Relaxed structures: P63/mmc Mo2GaC(10-12) on P4/nmm LaOCl(001)

2 cells of Mo2GaC(10-12) on 5 of LaOCl(001), with [1-210] along [110]; the film is strained by +2.6% and −4.9% in the plane and +1.0% along its normal. The learned potential PET-MAD placed the film on the substrate, for up to three pairs of terminations. DFT then relaxed up to 6 Å on each side of the interface, with the rest of the substrate held and the rest of the film rigid, and the same atoms of each slab alone.

The interface (20 C, 30 Cl, 20 Ga, 30 La, 40 Mo and 30 O atoms), relaxed in r2SCAN+rVV10:
170
Lattice="4.0991 4.0991 0 -12.2973 8.1982 0 0 0 46.08" pbc="T T F"
Cl -6.151 4.102 6.684
Cl -2.051 4.102 6.684
Cl 2.048 4.102 6.684
Cl -10.25 8.201 6.684
Cl -6.151 8.201 6.684
La 0.003 2.049 8.098
La -8.196 6.148 8.098
La -4.097 6.148 8.098
La 0.003 6.148 8.098
La -8.196 10.247 8.098
O -2.045 2.05 9.309
O -4.094 4.1 9.312
O 0.005 4.1 9.312
O -6.144 6.149 9.309
O -2.045 6.149 9.309
O -12.292 8.199 9.312
O -8.193 8.199 9.312
O -4.094 8.199 9.312
O -10.243 10.248 9.309
O -6.144 10.248 9.309
La -6.146 4.101 10.52
La -2.047 4.101 10.52
La 2.052 4.101 10.52
La -10.245 8.2 10.52
La -6.146 8.2 10.52
Cl 0 2.05 11.872
Cl -8.198 6.149 11.872
Cl -4.099 6.149 11.872
Cl 0 6.149 11.872
Cl -8.198 10.248 11.872
Cl -6.149 4.099 13.675
Cl -2.05 4.099 13.675
Cl 2.05 4.099 13.675
Cl -10.248 8.198 13.675
Cl -6.149 8.198 13.675
La 0 2.05 15.006
La -8.198 6.149 15.006
La -4.099 6.149 15.006
La 0 6.149 15.006
La -8.198 10.248 15.006
O 0 0 16.218
O -2.05 2.05 16.218
O 2.05 2.05 16.218
O -4.099 4.099 16.218
O 0 4.099 16.218
O -6.149 6.149 16.218
O -2.05 6.149 16.218
O -8.198 8.198 16.218
O -4.099 8.198 16.218
O -6.149 10.248 16.218
La -6.149 4.099 17.43
La -2.05 4.099 17.43
La 2.05 4.099 17.43
La -10.248 8.198 17.43
La -6.149 8.198 17.43
Cl 0 2.05 18.762
Cl -8.198 6.149 18.762
Cl -4.099 6.149 18.762
Cl 0 6.149 18.762
Cl -8.198 10.248 18.762
Cl -6.149 4.099 20.564
Cl -2.05 4.099 20.564
Cl 2.05 4.099 20.564
Cl -10.248 8.198 20.564
Cl -6.149 8.198 20.564
La -8.195 6.145 21.863
La -4.085 6.134 21.855
La 0.013 6.135 21.882
La -8.204 10.252 21.937
La 0.008 2.041 21.951
O -2.048 2.046 23.114
O -4.093 4.093 23.069
O 0.003 4.097 23.114
O -6.142 6.119 23.063
O -2.044 6.142 23.069
O -8.194 8.184 23.096
O -4.07 8.191 23.063
O -6.136 10.242 23.096
O 2.057 2.057 23.209
O 4.09 4.09 23.21
La -2.079 4.128 24.326
La -6.086 8.135 24.263
La -10.217 8.166 24.346
La -2.02 8.168 24.292
La 2.005 4.143 24.385
Cl -4.119 6.167 25.627
Cl -0.051 6.198 25.628
Cl -0.179 2.228 25.713
Cl -8.155 6.102 25.652
Cl -7.925 9.972 25.682
Mo -8.129 8.124 27.504
Mo -6.076 10.176 27.504
Ga -9.925 9.9 28.154
Ga -7.854 11.971 28.153
C -6.332 8.378 28.437
C -2.318 2.315 28.52
Mo -0.258 2.306 28.456
C -0.267 4.365 28.521
Mo 1.794 4.354 28.523
C -8.427 6.375 28.556
Ga -4.943 4.957 28.923
Ga -2.909 6.991 28.924
Mo -2.28 4.327 29.069
Mo -0.223 6.37 29.062
Mo -6.825 6.85 29.763
Mo -9.66 7.607 29.826
Mo -4.804 8.872 29.764
Mo -7.605 9.651 29.846
Ga 0.786 1.26 30.598
Ga 2.845 3.299 30.629
Mo -1.919 1.916 30.717
Mo 0.131 3.967 30.717
C -1.959 4.006 31.027
C 0.088 6.058 31.035
C -8.028 8.024 31.064
C -5.979 10.073 31.065
Ga -6.661 4.61 31.347
Ga -4.61 6.658 31.37
Mo -4.04 4.037 31.519
Mo -1.99 6.086 31.519
Mo -9.32 9.315 32.222
Mo -7.27 11.365 32.223
Mo -8.508 6.454 32.364
Mo -6.457 8.502 32.351
Ga -0.924 0.927 33.051
Ga 1.126 2.976 33.051
Mo -1.543 3.594 33.101
Mo 0.507 5.643 33.101
C -3.62 3.614 33.508
C -1.571 5.663 33.508
C -9.767 7.713 33.507
C -7.717 9.763 33.507
Mo -3.647 5.686 33.917
Mo -1.598 7.736 33.917
Ga -6.32 6.306 33.975
Ga -4.27 8.355 33.975
Mo -11.015 8.964 34.678
Mo -8.965 11.014 34.678
Mo -8.162 8.162 34.791
Mo -6.113 10.212 34.791
Mo -3.208 3.199 35.486
Mo -1.159 5.249 35.486
Ga -0.554 2.61 35.584
Ga 1.495 4.66 35.584
C -3.244 5.285 35.988
C -1.195 7.335 35.988
C -9.439 9.436 35.989
C -7.389 11.486 35.989
Mo -5.342 5.336 36.365
Ga -8.035 5.972 36.403
Mo -3.292 7.385 36.365
Ga -5.985 8.021 36.403
Mo -0.386 0.392 37.252
Mo 1.664 2.442 37.252
Mo -9.883 7.834 37.251
Mo -7.834 9.884 37.251
Mo -2.94 4.983 37.933
Mo -0.891 7.033 37.933
Ga -2.296 2.287 37.958
Ga -0.247 4.336 37.958
Mo -6.958 4.903 38.579
C -4.909 4.902 38.605
Mo -4.908 6.952 38.579
C -2.859 6.951 38.605
C -11.188 9.146 38.635
C -9.139 11.195 38.635
Ga -7.552 7.554 38.977
Ga -5.503 9.604 38.977
Mo -9.37 9.375 39.451
Mo -7.32 11.425 39.451

The strained slab of P63/mmc Mo2GaC(10-12) alone (20 C, 20 Ga and 40 Mo atoms), relaxed in r2SCAN+rVV10:
80
Lattice="4.0991 4.0991 0 -12.2973 8.1982 0 0 0 25.6" pbc="T T F"
Mo -8.091 8.082 6.858
Mo -6.041 10.131 6.858
Ga -9.891 9.882 7.287
Ga -7.842 11.932 7.287
C -8.346 6.287 7.74
C -6.296 8.337 7.74
C -2.292 2.284 7.793
Mo -0.233 2.276 7.796
C -0.242 4.334 7.793
Mo 1.816 4.325 7.796
Ga -4.913 4.91 8.233
Ga -2.864 6.959 8.233
Mo -2.243 4.285 8.366
Mo -0.194 6.335 8.366
Mo -6.796 6.787 9.057
Mo -9.624 7.565 9.124
Mo -4.747 8.837 9.057
Mo -7.574 9.615 9.124
Ga 0.849 1.192 9.872
Ga 2.898 3.241 9.872
Mo -1.874 1.868 10.002
Mo 0.175 3.917 10.002
C -1.917 3.959 10.329
C 0.133 6.008 10.329
C -8.004 7.995 10.356
C -5.955 10.044 10.356
Ga -6.624 4.567 10.658
Ga -4.575 6.617 10.658
Mo -3.999 3.99 10.811
Mo -1.95 6.04 10.811
Mo -9.286 9.276 11.527
Mo -7.236 11.326 11.527
Mo -8.474 6.415 11.641
Mo -6.424 8.464 11.641
Ga -0.888 0.886 12.346
Ga 1.162 2.935 12.346
Mo -1.507 3.553 12.396
Mo 0.543 5.602 12.396
C -3.584 3.572 12.803
C -1.534 5.622 12.803
C -9.731 7.672 12.802
C -7.681 9.722 12.802
Mo -3.611 5.645 13.212
Mo -1.561 7.694 13.212
Ga -6.284 6.265 13.27
Ga -4.234 8.314 13.27
Mo -10.979 8.923 13.973
Mo -8.929 10.973 13.973
Mo -8.126 8.121 14.086
Mo -6.076 10.171 14.086
Mo -3.172 3.158 14.781
Mo -1.123 5.207 14.781
Ga -0.518 2.569 14.879
Ga 1.531 4.618 14.879
C -3.208 5.244 15.283
C -1.158 7.293 15.283
C -9.403 9.395 15.284
C -7.353 11.445 15.284
Mo -5.306 5.295 15.66
Ga -7.998 5.93 15.698
Mo -3.256 7.344 15.66
Ga -5.949 7.98 15.698
Mo -0.349 0.351 16.547
Mo 1.7 2.401 16.547
Mo -9.847 7.793 16.546
Mo -7.798 9.843 16.546
Mo -2.904 4.942 17.228
Mo -0.854 6.991 17.228
Ga -2.26 2.246 17.253
Ga -0.21 4.295 17.253
Mo -6.922 4.861 17.874
C -4.873 4.861 17.9
Mo -4.872 6.911 17.874
C -2.823 6.91 17.9
C -11.152 9.104 17.93
C -9.102 11.154 17.93
Ga -7.516 7.513 18.272
Ga -5.467 9.563 18.272
Mo -9.333 9.334 18.746
Mo -7.284 11.383 18.746

The interface (20 C, 30 Cl, 20 Ga, 30 La, 40 Mo and 30 O atoms), relaxed in r2SCAN+rVV10:
170
Lattice="4.0991 4.0991 0 -12.2973 8.1982 0 0 0 46.08" pbc="T T F"
Cl -6.151 4.102 6.787
Cl -2.051 4.102 6.787
Cl 2.048 4.102 6.787
Cl -10.25 8.201 6.787
Cl -6.151 8.201 6.787
La 0.003 2.049 8.201
La -8.196 6.148 8.201
La -4.097 6.148 8.201
La 0.003 6.148 8.201
La -8.196 10.247 8.201
O -2.045 2.05 9.412
O -4.094 4.1 9.415
O 0.005 4.1 9.415
O -6.144 6.149 9.412
O -2.045 6.149 9.412
O -12.292 8.199 9.415
O -8.193 8.199 9.415
O -4.094 8.199 9.415
O -10.243 10.248 9.412
O -6.144 10.248 9.412
La -6.146 4.101 10.623
La -2.047 4.101 10.623
La 2.052 4.101 10.623
La -10.245 8.2 10.623
La -6.146 8.2 10.623
Cl 0 2.05 11.975
Cl -8.198 6.149 11.975
Cl -4.099 6.149 11.975
Cl 0 6.149 11.975
Cl -8.198 10.248 11.975
Cl -6.149 4.099 13.778
Cl -2.05 4.099 13.778
Cl 2.05 4.099 13.778
Cl -10.248 8.198 13.778
Cl -6.149 8.198 13.778
La 0 2.05 15.109
La -8.198 6.149 15.109
La -4.099 6.149 15.109
La 0 6.149 15.109
La -8.198 10.248 15.109
O 0 0 16.321
O -2.05 2.05 16.321
O 2.05 2.05 16.321
O -4.099 4.099 16.321
O 0 4.099 16.321
O -6.149 6.149 16.321
O -2.05 6.149 16.321
O -8.198 8.198 16.321
O -4.099 8.198 16.321
O -6.149 10.248 16.321
La -6.149 4.099 17.534
La -2.05 4.099 17.534
La 2.05 4.099 17.534
La -10.248 8.198 17.534
La -6.149 8.198 17.534
Cl 0 2.05 18.864
Cl -8.198 6.149 18.864
Cl -4.099 6.149 18.864
Cl 0 6.149 18.864
Cl -8.198 10.248 18.864
Cl -6.149 4.099 20.667
Cl -2.05 4.099 20.667
Cl 2.05 4.099 20.667
Cl -10.248 8.198 20.667
Cl -6.149 8.198 20.667
La 0.001 2.044 21.99
La -8.201 6.147 22.048
La -4.1 6.151 21.995
La -0.01 6.159 21.971
La -8.198 10.242 21.996
O -2.069 2.042 23.176
O -4.098 4.108 23.203
O 0.006 4.116 23.176
O -6.131 6.167 23.243
O -2.055 6.15 23.203
O -8.202 8.203 23.245
O -4.118 8.179 23.244
O -10.247 10.239 23.187
O -6.161 10.245 23.249
O -8.197 12.287 23.193
La -2.028 4.079 24.391
La 2.046 4.097 24.396
La -2.039 8.19 24.431
La -10.271 8.217 24.453
La -6.164 8.208 24.453
Cl -0.045 2.084 25.638
Cl -8.126 6.077 25.693
Cl -0.043 6.204 25.745
Cl -8.346 10.338 25.765
Cl -3.912 5.985 25.908
Mo -4.211 4.047 27.656
Mo -1.964 6.297 27.656
Ga -8.732 6.735 28.296
Ga -6.68 8.78 28.385
C 0.91 1.192 28.544
Mo -9.337 9.421 28.495
Mo -7.316 11.442 28.521
C 2.919 3.281 28.586
C -5.328 5.339 28.568
C -3.251 7.42 28.568
Ga -1.725 3.816 28.694
Ga 0.329 5.861 29.042
Mo -1.098 1.177 29.107
Mo 0.919 3.195 29.107
Mo -6.432 6.471 29.78
Mo -4.379 8.526 29.781
Mo -3.674 5.765 29.896
Mo -1.625 7.813 29.932
Ga -8.331 8.382 30.67
Ga -6.288 10.424 30.683
Mo -11.032 9.025 30.756
Mo -8.984 11.078 30.768
C -0.836 0.873 31.076
C 1.221 2.929 31.076
C -6.956 4.951 31.127
C -4.881 6.975 31.108
Mo -0.871 2.964 31.535
Ga -3.482 3.547 31.487
Ga -1.456 5.574 31.489
Mo 1.177 5.015 31.551
Mo -8.22 6.215 32.279
Mo -6.16 8.254 32.275
Mo -5.362 5.411 32.439
Mo -3.318 7.455 32.439
Ga -10.065 8.067 33.106
Ga -8.016 10.117 33.106
Mo -0.437 0.486 33.155
Mo 1.613 2.536 33.155
C -0.465 2.556 33.563
C 1.585 4.605 33.563
C -6.611 6.655 33.562
C -4.562 8.705 33.562
Mo -2.541 2.579 33.971
Mo -0.492 4.628 33.971
Ga -3.164 5.248 34.029
Ga -1.115 7.297 34.029
Mo -7.85 7.898 34.715
Mo -5.8 9.948 34.715
Mo -7.068 5.065 34.86
Mo -5.018 7.115 34.86
Mo -0.056 2.145 35.58
Mo 1.994 4.194 35.58
Ga -9.704 9.755 35.6
Ga -7.654 11.805 35.6
C -8.316 6.314 36.039
C -6.267 8.363 36.039
C -2.143 2.183 36.052
C -0.093 4.233 36.052
Mo -2.192 4.285 36.409
Ga -4.867 4.905 36.386
Mo -0.142 6.334 36.409
Ga -2.818 6.955 36.386
Mo -9.542 7.543 37.272
Mo -7.493 9.593 37.272
Mo -6.779 6.826 37.364
Mo -4.729 8.876 37.364
Mo -1.886 1.931 38.028
Mo 0.163 3.98 38.028
Ga 0.78 1.326 38.177
Ga 2.83 3.376 38.177
Mo -3.856 3.903 38.633
Mo -1.807 5.952 38.633
C -1.808 3.902 38.675
C 0.241 5.952 38.675
C -7.859 7.91 38.663
C -5.81 9.959 38.663
Ga -6.521 4.512 38.814
Ga -4.471 6.562 38.814
Mo -9.122 9.175 39.333
Mo -7.072 11.224 39.333

The strained slab of P63/mmc Mo2GaC(10-12) alone (20 C, 20 Ga and 40 Mo atoms), relaxed in r2SCAN+rVV10:
80
Lattice="4.0991 4.0991 0 -12.2973 8.1982 0 0 0 25.6" pbc="T T F"
Mo -4.1 4.125 6.991
Mo -2.05 6.175 6.991
Ga -8.768 6.747 7.547
Ga -6.718 8.796 7.544
C 0.877 1.2 7.756
C 2.925 3.251 7.756
C -5.32 5.349 7.786
C -3.271 7.399 7.786
Mo -9.377 9.407 7.767
Mo -7.329 11.456 7.767
Ga -1.729 3.805 8.13
Ga 0.321 5.854 8.13
Mo -1.119 1.146 8.342
Mo 0.93 3.194 8.342
Mo -6.458 6.487 8.989
Mo -4.409 8.535 8.988
Mo -3.694 5.772 9.168
Mo -1.645 7.822 9.168
Ga -8.348 8.378 9.923
Ga -6.302 10.425 9.924
Mo -11.05 9.029 10.013
Mo -9.001 11.079 10.012
C -0.845 0.875 10.319
C 1.204 2.924 10.32
C -6.967 4.946 10.351
C -4.916 6.994 10.352
Ga -3.5 3.529 10.722
Ga -1.45 5.579 10.722
Mo -0.882 2.959 10.784
Mo 1.168 5.008 10.784
Mo -8.222 6.2 11.505
Mo -6.17 8.248 11.507
Mo -5.374 5.4 11.686
Mo -3.324 7.45 11.687
Ga -10.073 8.06 12.345
Ga -8.024 10.109 12.345
Mo -0.445 0.479 12.395
Mo 1.605 2.528 12.395
C -0.473 2.548 12.802
C 1.577 4.598 12.802
C -6.619 6.648 12.801
C -4.57 8.697 12.801
Mo -2.549 2.571 13.21
Mo -0.499 4.621 13.21
Ga -3.172 5.24 13.268
Ga -1.123 7.29 13.268
Mo -7.858 7.891 13.954
Mo -5.808 9.94 13.954
Mo -7.076 5.058 14.099
Mo -5.026 7.107 14.099
Mo -0.063 2.137 14.819
Mo 1.986 4.187 14.819
Ga -9.712 9.748 14.839
Ga -7.662 11.797 14.839
C -2.151 2.176 15.291
C -0.101 4.226 15.291
C -8.324 6.306 15.278
C -6.274 8.356 15.278
Mo -2.2 4.277 15.648
Ga -4.875 4.898 15.625
Mo -0.15 6.327 15.648
Ga -2.826 6.948 15.625
Mo -9.55 7.536 16.512
Mo -7.5 9.586 16.512
Mo -6.787 6.819 16.603
Mo -4.737 8.868 16.603
Mo -1.894 1.923 17.267
Mo 0.155 3.973 17.267
Ga 0.772 1.319 17.416
Ga 2.822 3.368 17.416
Mo -3.864 3.896 17.872
C -1.816 3.895 17.914
Mo -1.815 5.945 17.872
C 0.233 5.944 17.914
C -7.867 7.902 17.902
C -5.818 9.952 17.902
Ga -6.529 4.505 18.053
Ga -4.479 6.554 18.053
Mo -9.13 9.167 18.572
Mo -7.08 11.217 18.572

The interface (20 C, 30 Cl, 20 Ga, 30 La, 40 Mo and 30 O atoms), relaxed in r2SCAN+rVV10:
170
Lattice="4.0991 4.0991 0 -12.2973 8.1982 0 0 0 46.08" pbc="T T F"
Cl -6.151 4.102 6.741
Cl -2.051 4.102 6.741
Cl 2.048 4.102 6.741
Cl -10.25 8.201 6.741
Cl -6.151 8.201 6.741
La 0.003 2.049 8.154
La -8.196 6.148 8.154
La -4.097 6.148 8.154
La 0.003 6.148 8.154
La -8.196 10.247 8.154
O -2.045 2.05 9.366
O -4.094 4.1 9.369
O 0.005 4.1 9.369
O -6.144 6.149 9.366
O -2.045 6.149 9.366
O -12.292 8.199 9.369
O -8.193 8.199 9.369
O -4.094 8.199 9.369
O -10.243 10.248 9.366
O -6.144 10.248 9.366
La -6.146 4.101 10.576
La -2.047 4.101 10.576
La 2.052 4.101 10.576
La -10.245 8.2 10.576
La -6.146 8.2 10.576
Cl 0 2.05 11.929
Cl -8.198 6.149 11.929
Cl -4.099 6.149 11.929
Cl 0 6.149 11.929
Cl -8.198 10.248 11.929
Cl -6.149 4.099 13.732
Cl -2.05 4.099 13.732
Cl 2.05 4.099 13.732
Cl -10.248 8.198 13.732
Cl -6.149 8.198 13.732
La 0 2.05 15.063
La -8.198 6.149 15.063
La -4.099 6.149 15.063
La 0 6.149 15.063
La -8.198 10.248 15.063
O 0 0 16.275
O -2.05 2.05 16.275
O 2.05 2.05 16.275
O -4.099 4.099 16.275
O 0 4.099 16.275
O -6.149 6.149 16.275
O -2.05 6.149 16.275
O -8.198 8.198 16.275
O -4.099 8.198 16.275
O -6.149 10.248 16.275
La -6.149 4.099 17.487
La -2.05 4.099 17.487
La 2.05 4.099 17.487
La -10.248 8.198 17.487
La -6.149 8.198 17.487
Cl 0 2.05 18.818
Cl -8.198 6.149 18.818
Cl -4.099 6.149 18.818
Cl 0 6.149 18.818
Cl -8.198 10.248 18.818
Cl -6.149 4.099 20.621
Cl -2.05 4.099 20.621
Cl 2.05 4.099 20.621
Cl -10.248 8.198 20.621
Cl -6.149 8.198 20.621
La 0.007 6.141 21.947
La 0.002 2.047 21.956
La -4.096 6.146 21.957
La -8.201 6.152 21.958
La -8.2 10.25 21.969
O -4.095 4.094 23.138
O -2.045 6.144 23.138
O -2.039 2.042 23.156
O 0.007 4.088 23.156
O -6.161 6.152 23.176
O -8.201 8.198 23.191
O -4.102 8.211 23.177
O -10.242 10.248 23.18
O -6.147 10.251 23.191
O -8.198 12.291 23.179
La -2.033 4.082 24.39
La 2.037 4.111 24.393
La -10.269 8.22 24.4
La -6.152 8.201 24.378
La -2.022 8.171 24.36
Cl -4.049 6.096 25.608
Cl -0.004 2.053 25.737
Cl -0.006 6.154 25.667
Cl -8.226 6.183 25.779
Cl -8.192 10.245 25.8
Ga -5.34 5.345 28.319
Ga -3.269 7.416 28.323
Mo -7.995 5.97 28.42
C -8.009 8.033 28.558
Mo -5.94 8.014 28.602
C -5.96 10.082 28.559
C -1.875 3.948 28.703
C 0.195 5.978 28.734
Ga -0.377 0.428 28.967
Ga 1.651 2.455 28.968
Mo -10.012 7.986 29.094
Mo -7.965 10.037 29.083
Mo -2.294 2.33 29.81
Mo -0.255 4.369 29.809
Mo -3.071 5.144 29.788
Mo -1.008 7.183 29.8
Ga -6.97 4.946 30.653
Ga -4.925 6.998 30.748
Mo -7.621 7.635 30.741
Mo -5.56 9.694 30.741
C -3.479 3.508 31.071
C -1.433 5.555 31.071
C -9.707 7.681 31.058
C -7.654 9.727 31.069
Ga -0.063 2.135 31.447
Ga 1.988 4.183 31.429
Mo -9.731 9.755 31.544
Mo -7.684 11.802 31.545
Mo -4.741 4.765 32.242
Mo -2.689 6.817 32.242
Mo -1.903 3.979 32.376
Mo 0.147 6.026 32.37
Ga -6.619 6.637 33.097
Mo -9.287 7.262 33.14
Ga -4.56 8.696 33.096
Mo -7.23 9.304 33.117
C -3.158 5.234 33.534
C -1.109 7.284 33.534
C -9.309 9.333 33.535
C -7.259 11.382 33.535
Mo 0.912 1.158 33.944
Mo 2.961 3.207 33.944
Ga -1.761 1.777 34.001
Ga 0.289 3.827 34.001
Mo -6.456 4.437 34.674
Mo -4.406 6.486 34.674
Mo -3.608 3.638 34.824
Mo -1.558 5.688 34.824
Ga -8.312 6.292 35.594
Ga -6.263 8.342 35.594
Mo -8.902 8.923 35.554
Mo -6.852 10.972 35.554
C -4.863 4.892 36.005
C -2.814 6.942 36.005
C -10.983 8.955 36.028
C -8.934 11.005 36.028
Mo -0.786 0.81 36.375
Mo 1.264 2.86 36.375
Ga -1.414 3.479 36.379
Ga 0.636 5.529 36.379
Mo -6.091 6.121 37.228
Mo -4.042 8.171 37.228
Mo -3.214 5.299 37.255
Mo -1.165 7.348 37.255
Mo -10.749 8.725 38.008
Mo -8.7 10.774 38.008
Ga -8.095 8.136 38.225
Ga -6.045 10.185 38.225
C -6.474 4.448 38.548
C -4.424 6.498 38.548
C -0.434 0.458 38.638
Mo -0.427 2.501 38.59
C 1.615 2.508 38.638
Mo 1.623 4.551 38.59
Ga -3.055 3.086 39.059
Ga -1.005 5.136 39.059
Mo -7.779 5.771 39.358
Mo -5.729 7.82 39.358
Mo -4.897 4.923 39.646
Mo -2.847 6.973 39.646

The strained slab of P63/mmc Mo2GaC(10-12) alone (20 C, 20 Ga and 40 Mo atoms), relaxed in r2SCAN+rVV10:
80
Lattice="4.0991 4.0991 0 -12.2973 8.1982 0 0 0 25.6" pbc="T T F"
Ga -5.303 5.346 7.05
Ga -3.263 7.386 7.05
Mo -7.969 5.952 7.317
C -7.977 8.008 7.307
Mo -5.923 8.005 7.31
C -5.927 10.059 7.307
C -1.846 3.926 7.495
C 0.2 5.979 7.494
Ga -0.358 0.39 7.74
Ga 1.692 2.44 7.74
Mo -9.976 7.958 7.867
Mo -7.925 10.007 7.866
Mo -2.283 2.316 8.579
Mo -0.232 4.367 8.579
Mo -3.049 5.132 8.561
Mo -1.002 7.184 8.557
Ga -6.946 4.927 9.474
Ga -4.896 6.977 9.469
Mo -7.593 7.625 9.533
Mo -5.543 9.675 9.533
C -3.462 3.495 9.839
C -1.412 5.546 9.839
C -9.679 7.661 9.842
C -7.63 9.712 9.841
Ga -0.041 2.121 10.213
Ga 2.01 4.17 10.212
Mo -9.707 9.737 10.32
Mo -7.657 11.787 10.32
Mo -4.717 4.751 11.015
Mo -2.667 6.801 11.016
Mo -1.882 3.965 11.144
Mo 0.169 6.013 11.145
Ga -6.589 6.626 11.867
Mo -9.26 7.243 11.918
Ga -4.541 8.674 11.867
Mo -7.211 9.293 11.916
C -3.135 5.219 12.309
C -1.086 7.269 12.309
C -9.286 9.318 12.31
C -7.237 11.368 12.31
Mo 0.935 1.143 12.719
Mo 2.984 3.192 12.719
Ga -1.738 1.762 12.776
Ga 0.312 3.812 12.776
Mo -6.433 4.422 13.449
Mo -4.383 6.471 13.449
Mo -3.585 3.623 13.599
Mo -1.536 5.673 13.599
Mo -8.879 8.908 14.329
Mo -6.83 10.957 14.329
Ga -8.29 6.277 14.369
Ga -6.24 8.327 14.369
C -4.84 4.878 14.78
C -2.791 6.927 14.78
C -10.96 8.94 14.803
C -8.911 10.99 14.803
Mo -0.763 0.795 15.15
Mo 1.286 2.845 15.15
Ga -1.391 3.465 15.154
Ga 0.659 5.514 15.154
Mo -3.192 5.284 16.03
Mo -6.069 6.106 16.003
Mo -1.142 7.333 16.03
Mo -4.019 8.156 16.003
Mo -10.727 8.71 16.783
Mo -8.677 10.759 16.783
Ga -8.072 8.121 17
Ga -6.023 10.17 17
C -6.451 4.434 17.323
C -4.402 6.483 17.323
C -0.411 0.443 17.413
Mo -0.404 2.486 17.365
C 1.638 2.493 17.413
Mo 1.645 4.536 17.365
Ga -3.032 3.071 17.834
Ga -0.983 5.121 17.834
Mo -7.756 5.756 18.133
Mo -5.706 7.806 18.133
Mo -4.874 4.908 18.421
Mo -2.824 6.958 18.421
